Relaxed surfaces of Mn2ZrO6H12F8 (C2/c)

Miller indices refer to the conventional cell with roughly a = 11.3 Å, b = 8.2 Å, c = 12.6 Å, beta = 111.6°. A slab's termination, or an adsorbate's site, needn't be the most stable one. Unless it was free, the lattice is the bulk crystal's, which may come from another functional.

A (100) slab with H added as an adsorbate (32 F, 49 H, 8 Mn, 24 O and 4 Zr atoms, net moment 1 μB), relaxed in RPBE with the first 78 atoms held:
117
Lattice="8.0608 0 0 0 12.4869 0 0 0 25.211" pbc="T T F"
H 7.988 2.121 5.482
H 0.072 8.364 5.482
O 0.814 1.834 5.757
O 7.247 8.077 5.757
H 1.181 2.581 6.288
H 6.88 8.824 6.288
H 4.873 4.846 6.445
H 3.188 11.09 6.445
O 5.803 4.53 6.454
F 1.062 5.609 6.489
O 2.257 10.774 6.454
F 6.999 11.852 6.489
Mn 7.215 6.17 6.954
Mn 0.845 12.414 6.954
H 5.818 3.951 7.257
H 2.243 10.194 7.257
F 3.494 5.761 7.383
F 4.567 12.004 7.383
F 2.093 3.404 7.694
F 5.968 9.647 7.694
H 3.376 0.521 7.882
H 4.685 6.764 7.882
H 2.473 1.862 8.046
H 5.588 8.106 8.046
O 2.471 0.868 8.114
O 5.589 7.112 8.114
F 7.858 4.519 8.435
F 0.203 10.762 8.435
F 7.579 0.751 8.529
Zr 1.843 5.298 8.547
F 0.481 6.994 8.529
Zr 6.218 11.542 8.547
O 5.502 3.287 9.052
O 2.559 9.53 9.052
H 5.445 2.307 9.179
H 2.615 8.55 9.179
H 4.609 3.629 9.326
H 3.452 9.872 9.326
F 5.28 0.672 9.592
F 2.78 6.916 9.592
H 2.153 0.268 9.748
H 5.908 6.512 9.748
F 3.25 4.31 9.855
F 4.811 10.554 9.855
H 7.702 1.546 10.021
H 0.359 7.789 10.021
Mn 7.041 4.175 10.524
F 0.991 5.048 10.548
Mn 1.02 10.418 10.524
F 7.07 11.292 10.548
O 6.129 6.068 10.603
O 1.932 12.311 10.603
O 7.796 2.168 10.785
O 0.265 8.412 10.785
H 4.732 0.506 11.13
H 3.329 6.749 11.13
H 5.343 6.206 11.187
H 2.718 12.45 11.187
H 1.308 2.314 11.529
H 6.752 8.557 11.529
H 7.354 1.774 11.586
H 0.707 8.017 11.586
O 4.291 0.11 11.93
O 3.769 6.353 11.93
O 2.095 2.453 12.112
O 5.966 8.696 12.112
F 5.016 3.471 12.167
Mn 3.008 4.347 12.189
F 3.045 9.714 12.167
Mn 5.053 10.59 12.189
H 4.385 0.732 12.695
H 3.676 6.975 12.695
F 7.275 4.211 12.859
F 0.786 10.454 12.859
H 1.874 2.009 12.968
H 6.187 8.253 12.968
F 6.806 1.606 13.122
F 1.255 7.849 13.122
H 0.566 4.882 13.399
H 7.428 11.136 13.433
H 6.633 12.483 13.452
H 1.402 6.201 13.561
O 6.535 11.511 13.628
O 1.463 5.221 13.665
F 4.516 1.56 14.203
Zr 5.876 3.257 14.169
Zr 2.149 9.484 14.159
F 3.842 4.055 14.251
F 3.501 7.682 14.304
F 4.209 10.117 14.324
H 1.544 0.426 14.732
O 1.566 1.414 14.653
H 0.667 1.78 14.878
H 6.449 6.745 14.906
O 6.372 7.751 14.907
F 6.155 5.196 14.959
F 1.935 11.314 15.036
H 7.26 8.164 15.148
F 7.535 2.815 15.311
F 0.576 8.952 15.342
H 1.826 4.536 15.424
H 6.139 11.776 15.714
Mn 3.227 2.306 15.828
Mn 4.676 8.331 15.851
F 5.104 3.046 16.207
O 1.847 4.013 16.266
H 0.913 3.728 16.357
H 4.975 5.624 16.387
F 3.05 9.067 16.396
H 2.928 12.232 16.625
O 6.016 12.011 16.656
H 4.404 0.144 16.927
O 4.508 6.332 16.888
O 3.463 0.481 16.982
H 5.538 9.068 16.96
H 3.623 5.979 17.076
H 6.193 11.181 17.128

A (100) slab (32 F, 48 H, 8 Mn, 24 O and 4 Zr atoms), relaxed in RPBE with the first 78 atoms held:
116
Lattice="8.0608 0 0 0 12.4869 0 0 0 25.211" pbc="T T F"
H 7.988 2.121 5.482
H 0.072 8.364 5.482
O 0.814 1.834 5.757
O 7.247 8.077 5.757
H 1.181 2.581 6.288
H 6.88 8.824 6.288
H 4.873 4.846 6.445
H 3.188 11.09 6.445
O 5.803 4.53 6.454
F 1.062 5.609 6.489
O 2.257 10.774 6.454
F 6.999 11.852 6.489
Mn 7.215 6.17 6.954
Mn 0.845 12.414 6.954
H 5.818 3.951 7.257
H 2.243 10.194 7.257
F 3.494 5.761 7.383
F 4.567 12.004 7.383
F 2.093 3.404 7.694
F 5.968 9.647 7.694
H 3.376 0.521 7.882
H 4.685 6.764 7.882
H 2.473 1.862 8.046
H 5.588 8.106 8.046
O 2.471 0.868 8.114
O 5.589 7.112 8.114
F 7.858 4.519 8.435
F 0.203 10.762 8.435
F 7.579 0.751 8.529
Zr 1.843 5.298 8.547
F 0.481 6.994 8.529
Zr 6.218 11.542 8.547
O 5.502 3.287 9.052
O 2.559 9.53 9.052
H 5.445 2.307 9.179
H 2.615 8.55 9.179
H 4.609 3.629 9.326
H 3.452 9.872 9.326
F 5.28 0.672 9.592
F 2.78 6.916 9.592
H 2.153 0.268 9.748
H 5.908 6.512 9.748
F 3.25 4.31 9.855
F 4.811 10.554 9.855
H 7.702 1.546 10.021
H 0.359 7.789 10.021
Mn 7.041 4.175 10.524
F 0.991 5.048 10.548
Mn 1.02 10.418 10.524
F 7.07 11.292 10.548
O 6.129 6.068 10.603
O 1.932 12.311 10.603
O 7.796 2.168 10.785
O 0.265 8.412 10.785
H 4.732 0.506 11.13
H 3.329 6.749 11.13
H 5.343 6.206 11.187
H 2.718 12.45 11.187
H 1.308 2.314 11.529
H 6.752 8.557 11.529
H 7.354 1.774 11.586
H 0.707 8.017 11.586
O 4.291 0.11 11.93
O 3.769 6.353 11.93
O 2.095 2.453 12.112
O 5.966 8.696 12.112
F 5.016 3.471 12.167
Mn 3.008 4.347 12.189
F 3.045 9.714 12.167
Mn 5.053 10.59 12.189
H 4.385 0.732 12.695
H 3.676 6.975 12.695
F 7.275 4.211 12.859
F 0.786 10.454 12.859
H 1.874 2.009 12.968
H 6.187 8.253 12.968
F 6.806 1.606 13.122
F 1.255 7.849 13.122
H 0.574 4.892 13.384
H 7.489 11.136 13.384
H 1.412 6.214 13.534
H 6.65 12.458 13.532
O 1.467 5.234 13.658
O 6.596 11.478 13.658
F 4.505 1.53 14.187
Zr 5.869 3.225 14.168
F 3.556 7.775 14.187
Zr 2.192 9.469 14.168
F 3.826 4.01 14.279
F 4.234 10.257 14.279
O 1.553 1.415 14.6
O 6.504 7.657 14.6
H 1.552 0.422 14.669
H 6.505 6.663 14.667
H 0.649 1.763 14.832
H 7.409 8.004 14.833
F 6.127 5.119 15.02
F 1.934 11.365 15.021
F 7.519 2.76 15.332
F 0.542 9.003 15.331
H 1.782 4.573 15.445
H 6.274 10.817 15.444
Mn 3.179 2.356 15.761
Mn 4.878 8.6 15.761
F 5.086 2.916 16.227
F 2.974 9.162 16.227
H 0.839 3.686 16.269
O 1.77 4 16.253
H 7.22 9.927 16.259
O 6.29 10.242 16.25
H 5.22 5.944 16.428
H 2.831 12.192 16.418
O 3.199 0.448 16.955
O 4.848 6.689 16.96
H 4.085 0.156 17.228
H 3.959 6.399 17.223
